Relaxed surfaces of Cr2O3 (R-3c)

Miller indices refer to the conventional cell with roughly a = 5.0 Å, c = 13.6 Å. A slab's termination, or an adsorbate's site, needn't be the most stable one. Unless it was free, the lattice is the bulk crystal's, which may come from another functional.

A (01-12) slab with H added as an adsorbate (8 Cr, 1 H and 12 O atoms, net moment 1 μB), relaxed in RPBE with the first 10 atoms held:
21
Lattice="4.9986 0 0 0 5.4569 0 0 0 20.2263" pbc="T T F"
O 3.301 1.296 5.926
O 4.197 4.025 5.926
Cr 4.867 2.253 6.438
Cr 2.631 4.982 6.438
O 0.957 0.636 6.942
O 1.542 3.365 6.942
Cr 2.495 1.781 7.667
Cr 0.005 4.509 7.667
O 4.196 2.686 8.202
O 3.302 5.414 8.202
O 1.69 1.788 9.535
O 0.821 4.525 9.49
Cr 2.485 0.003 9.994
Cr 0.026 2.721 10.05
O 3.431 3.882 10.733
O 4.025 1.143 10.788
Cr 2.444 2.329 11.333
Cr 0.006 4.921 11.365
O 0.794 3.192 11.833
O 1.702 0.447 11.95
H 2.222 5.402 12.6

A (01-12) slab with H added as an adsorbate (8 Cr, 1 H and 12 O atoms, net moment 0.8 μB), relaxed in RPBE with the first 10 atoms held:
21
Lattice="4.9986 0 0 0 5.4569 0 0 0 20.2263" pbc="T T F"
O 3.301 1.296 5.926
O 4.197 4.025 5.926
Cr 4.867 2.253 6.438
Cr 2.631 4.982 6.438
O 0.957 0.636 6.942
O 1.542 3.365 6.942
Cr 2.495 1.781 7.667
Cr 0.005 4.509 7.667
O 4.196 2.686 8.202
O 3.302 5.414 8.202
O 1.705 1.781 9.472
O 0.811 4.539 9.525
Cr 2.513 0.028 10.049
Cr 0.054 2.686 10.03
O 4.073 1.117 10.775
O 3.5 3.838 10.815
Cr 0.139 4.994 11.278
Cr 2.433 2.273 11.558
O 1.709 0.506 11.804
O 0.894 3.221 11.757
H 3.014 2.458 13.029

A (01-12) slab (8 Cr and 12 O atoms), relaxed in RPBE with the first 10 atoms held:
20
Lattice="4.9986 0 0 0 5.4569 0 0 0 20.2263" pbc="T T F"
O 3.301 1.296 5.926
O 4.197 4.025 5.926
Cr 4.867 2.253 6.438
Cr 2.631 4.982 6.438
O 0.957 0.636 6.942
O 1.542 3.365 6.942
Cr 2.495 1.781 7.667
Cr 0.005 4.509 7.667
O 4.196 2.686 8.202
O 3.302 5.414 8.202
O 1.697 1.798 9.524
O 0.802 4.526 9.525
Cr 4.993 2.703 10.059
Cr 2.504 5.432 10.059
O 4.041 1.118 10.783
O 3.457 3.847 10.783
Cr 2.368 2.231 11.288
Cr 0.131 4.96 11.288
O 1.698 0.459 11.8
O 0.801 3.188 11.8
